Relaxed structures: Fd-3m Ge(100) on Fm-3m NaCl(100)

1 cell of Ge(100) on 1 of NaCl(100), with [01-1] along [011]; the film is strained by −1.9% and −1.9% in the plane and +1.8% along its normal. The learned potential PET-MAD placed the film on the substrate, for up to three pairs of terminations. DFT then relaxed up to 6 Å on each side of the interface, with the rest of the substrate held and the rest of the film rigid, and the same atoms of each slab alone.

The interface (Cl7Ge16H2Na7), relaxed in r2SCAN+rVV10:
32
Lattice="3.9255 0 0 0 3.9255 0 0 0 56" pbc="T T F"
Cl 1.966 1.96 7.116
Na 0.003 3.925 7.222
Na 1.974 1.968 9.93
Cl 0.003 3.925 9.961
Na 0 0 12.728
Cl 1.963 1.963 12.728
Cl 0 0 15.504
Na 1.963 1.963 15.504
Na 0 0 18.28
Cl 1.963 1.963 18.28
Na 1.961 1.948 21.049
Cl 3.923 3.909 21.079
Cl 1.96 1.91 23.833
Na 3.923 3.898 23.889
Ge 1.989 3.088 26.56
Ge 0.027 2.134 27.735
Ge 0.028 0.201 29.236
Ge 1.991 0.202 30.689
Ge 1.991 2.163 32.134
Ge 0.028 2.163 33.575
Ge 0.028 0.201 35.015
Ge 1.991 0.201 36.456
Ge 1.991 2.163 37.897
Ge 0.028 2.163 39.337
Ge 0.028 0.201 40.778
Ge 1.991 0.201 42.219
Ge 1.996 2.164 43.659
Ge 0.033 2.164 45.102
Ge 0.034 0.201 46.534
Ge 1.999 0.216 47.935
H 1.992 1.408 48.871
H 1.995 2.967 48.895

The strained slab of Fd-3m Ge(100) alone (Ge16H2), relaxed in r2SCAN+rVV10:
18
Lattice="3.9255 0 0 0 3.9255 0 0 0 35.84" pbc="T T F"
Ge 1.985 3.042 6.851
Ge 0.023 2.166 8.069
Ge 0.024 0.226 9.566
Ge 1.987 0.237 11.023
Ge 1.985 2.201 12.471
Ge 0.023 2.201 13.912
Ge 0.023 0.238 15.353
Ge 1.985 0.238 16.793
Ge 1.985 2.201 18.234
Ge 0.023 2.201 19.675
Ge 0.023 0.238 21.115
Ge 1.985 0.238 22.556
Ge 1.99 2.201 23.997
Ge 0.028 2.201 25.439
Ge 0.029 0.239 26.871
Ge 1.994 0.254 28.273
H 1.987 1.446 29.209
H 1.99 3.005 29.232
